Relaxed crystal structures

SbOF (Pnma), relaxed in r2SCAN:
{"group": "Pnma", "cell": {"a": 10.027, "b": 4.071, "c": 5.63}, "sites": [["Sb", "4c", 0.0707, 0.25, 0.2017], ["O", "4c", 0.9821, 0.25, 0.8815], ["F", "4c", 0.9063, 0.25, 0.3883]]}

LaOF (P-43m), relaxed in r2SCAN:
{"group": "P-43m", "cell": {"a": 5.773}, "sites": [["La", "4e", 0.2334, 0.2334, 0.2334], ["O", "1a", 0, 0, 0], ["O", "3d", 0.5, 0, 0], ["F", "1b", 0.5, 0.5, 0.5], ["F", "3c", 0, 0.5, 0.5]]}
